Relaxed structures: Ti5Si3 on Si(001), with segregated W

The contact is strained to fit the semiconductor's face, in one or more orientations, and the learned potential PET-MAD chose the terminations. DFT then relaxed each cell, with the semiconductor's middle held.

A periodic cell with two interfaces (Si173Ti63W4), relaxed in r2SCAN:
240
Lattice="7.6929 0 0 0 15.3857 0 -0.0399 -0.7143 35.7457" pbc="T T T"
Si 0 1.923 0.68
Si 3.846 1.923 0.68
Si 0 5.77 0.68
Si 3.846 5.77 0.68
Si 0 9.616 0.68
Si 3.846 9.616 0.68
Si 0 13.462 0.68
Si 3.846 13.462 0.68
Si 1.923 1.923 2.04
Si 5.77 1.923 2.04
Si 1.923 5.77 2.04
Si 5.77 5.77 2.04
Si 1.923 9.616 2.04
Si 5.77 9.616 2.04
Si 1.923 13.462 2.04
Si 5.77 13.462 2.04
Si 1.923 0 3.4
Si 5.77 0 3.4
Si 1.923 3.846 3.4
Si 5.77 3.846 3.4
Si 1.923 7.693 3.4
Si 5.77 7.693 3.4
Si 1.923 11.539 3.4
Si 5.77 11.539 3.4
Si 0 0 4.76
Si 3.846 0 4.76
Si 0 3.846 4.76
Si 3.846 3.846 4.76
Si 0 7.693 4.76
Si 3.846 7.693 4.76
Si 0 11.539 4.76
Si 3.846 11.539 4.76
Si -0.007 1.91 6.149
Si 3.9 1.92 6.063
Si 3.847 5.77 6.121
Si -0.001 9.626 6.149
Si 3.781 9.617 6.063
Si 3.847 13.463 6.076
Si -0.004 5.769 6.18
Si 0.002 13.461 6.175
Si 2.015 1.882 7.392
Si 5.668 9.643 7.387
Si 5.728 1.887 7.531
Si 1.968 5.751 7.54
Si 1.951 9.645 7.534
Si 5.707 13.426 7.5
Si 1.99 13.484 7.507
Si 5.72 5.774 7.554
Si 2.083 3.726 8.825
Si 5.577 7.806 8.829
Si 5.608 -0.057 8.881
Si 2.139 0.085 8.898
Si 5.55 3.819 8.902
Si 2.112 7.7 8.892
Si 5.548 11.429 8.897
Si 2.098 11.584 8.891
Si -0.006 0.35 9.877
Si 7.671 3.448 9.863
Si -0.009 8.041 9.87
Si -0.005 11.161 9.876
Ti 3.893 13.439 9.853
Si 3.702 3.282 10.624
Si 3.928 8.207 10.619
Si 3.623 0.5 10.828
Si 4.014 10.981 10.818
Si 3.814 5.741 10.955
Ti 1.687 1.94 11.507
Ti 5.842 4.371 11.538
Ti 1.792 7.116 11.539
Ti 5.941 9.533 11.49
Ti 1.801 12.048 11.513
Ti 5.841 14.848 11.511
Si 6.766 1.904 11.597
Si 0.832 4.705 11.621
Si 6.805 6.77 11.611
Si 0.865 9.596 11.584
Si 6.762 12.415 11.576
Si 0.865 14.475 11.597
Ti 4.684 1.921 12.958
Ti 2.905 4.438 13.048
Ti 4.726 7.046 13.044
Ti 2.938 9.568 12.959
Ti 4.728 12.163 13.029
Ti 2.896 14.709 13.039
Ti -0.015 0.6 13.641
Ti 7.641 10.887 13.629
Ti -0.01 3.189 13.672
W 7.659 5.745 13.732
Ti 7.636 8.298 13.662
W 7.657 13.436 13.714
Si 2.287 1.882 13.994
Si 5.349 4.487 14.035
Si 2.276 6.998 14.034
Si 5.339 9.608 13.985
Si 2.283 12.185 14.011
Si 5.343 14.683 14.009
Si 6.116 1.894 15.317
Si 1.506 9.594 15.313
Si 1.508 4.484 15.37
Si 6.115 7.001 15.372
Si 6.117 12.17 15.351
Si 1.509 14.697 15.36
Ti 3.82 0.611 15.695
Ti 3.813 3.176 15.705
Ti 3.811 5.743 15.746
Ti 3.81 8.31 15.698
Ti 3.807 10.872 15.697
Ti 3.814 13.435 15.734
Ti 0.876 1.894 16.278
Ti 6.74 4.452 16.311
Ti 0.88 7.034 16.31
Ti 6.747 9.593 16.276
Ti 0.884 12.152 16.296
Ti 6.741 14.716 16.297
Si 2.947 1.887 17.85
Ti 5.638 1.895 17.834
Ti 1.981 9.59 17.832
Si 4.674 9.59 17.849
Si 2.951 12.126 17.847
Ti 5.655 12.166 17.845
Si 4.677 14.744 17.849
Si 4.672 4.435 17.854
Ti 1.973 4.472 17.857
Ti 5.649 7.01 17.868
Si 2.943 7.052 17.854
Ti 1.969 14.699 17.86
Ti 0.885 1.889 19.413
Ti 6.74 4.463 19.396
Ti 0.866 7.012 19.413
Ti 6.736 9.579 19.413
Ti 0.882 12.154 19.392
Ti 6.754 14.706 19.409
Ti 3.817 0.606 20.003
Ti 3.815 3.179 20.003
Ti 3.808 5.745 19.964
Ti 3.806 8.3 20.003
Ti 3.803 10.872 20.002
Ti 3.813 13.437 19.959
Si 6.12 1.886 20.328
Si 1.511 4.492 20.347
Si 1.501 9.576 20.328
Si 6.109 12.185 20.342
Si 6.101 6.996 20.385
Si 1.521 14.688 20.381
Si 2.28 1.881 21.688
Si 5.343 4.512 21.679
Si 2.285 6.99 21.713
Si 5.34 9.576 21.688
Si 2.279 12.207 21.676
Si 5.336 14.681 21.709
Ti 7.645 0.602 22.034
Ti 7.654 3.188 21.955
W -0.017 5.756 22.031
Ti -0.025 8.296 22.037
Ti 7.66 10.881 21.952
W 7.638 13.448 22.027
Ti 4.723 1.857 22.669
Ti 2.904 4.477 22.69
Ti 2.896 9.553 22.669
Ti 4.717 12.171 22.689
Ti 4.691 7.021 22.765
Ti 2.931 14.714 22.762
Si 6.816 2.115 24.044
Si 0.785 4.295 24.036
Si 0.802 9.813 24.044
Si 6.836 11.987 24.034
Si 6.804 6.972 24.139
Si 0.816 14.666 24.133
Ti 1.76 1.814 24.182
Ti 5.836 4.531 24.191
Ti 1.738 7.029 24.218
Ti 5.86 9.509 24.182
Ti 1.784 12.226 24.189
Ti 5.883 14.72 24.214
Si 3.811 3.154 24.777
Si 3.809 10.849 24.777
Si 3.907 0.712 25.1
Si 3.661 5.592 25.126
Si 3.713 8.406 25.099
Si 3.958 13.285 25.127
Si 7.615 0.89 25.833
Si 0.001 8.587 25.832
Si 7.662 5.404 25.885
Si 7.647 13.1 25.883
Si 2.054 1.187 26.826
Si 5.522 5.054 26.833
Si 5.562 8.882 26.826
Si 2.094 12.749 26.832
Si 5.533 1.094 26.917
Si 2.062 5.142 26.943
Si 2.084 8.786 26.915
Si 5.556 12.834 26.943
Si 1.917 3.122 28.206
Si 5.67 3.116 28.197
Si 5.725 6.969 28.216
Si 1.943 10.809 28.194
Si 5.696 10.816 28.208
Si 1.89 14.662 28.218
Si 1.968 6.972 28.38
Si 5.647 14.665 28.38
Si 3.798 3.126 29.626
Si 7.642 3.129 29.565
Si 7.655 6.979 29.618
Si -0.028 10.822 29.564
Si 3.814 10.819 29.625
Si 7.652 14.672 29.618
Si 3.877 6.98 29.679
Si 3.738 14.673 29.679
Si 3.806 1.209 30.986
Si 7.653 1.209 30.986
Si 3.806 5.055 30.986
Si 7.653 5.055 30.986
Si 3.806 8.902 30.986
Si 7.653 8.902 30.986
Si 3.806 12.748 30.986
Si 7.653 12.748 30.986
Si 1.883 1.209 32.346
Si 5.73 1.209 32.346
Si 1.883 5.055 32.346
Si 5.73 5.055 32.346
Si 1.883 8.902 32.346
Si 5.73 8.902 32.346
Si 1.883 12.748 32.346
Si 5.73 12.748 32.346
Si 1.883 3.132 33.706
Si 5.73 3.132 33.706
Si 1.883 6.979 33.706
Si 5.73 6.979 33.706
Si 1.883 10.825 33.706
Si 5.73 10.825 33.706
Si 1.883 14.671 33.706
Si 5.73 14.671 33.706
Si -0.04 3.132 35.066
Si 3.806 3.132 35.066
Si -0.04 6.979 35.066
Si 3.806 6.979 35.066
Si -0.04 10.825 35.066
Si 3.806 10.825 35.066
Si -0.04 14.671 35.066
Si 3.806 14.671 35.066
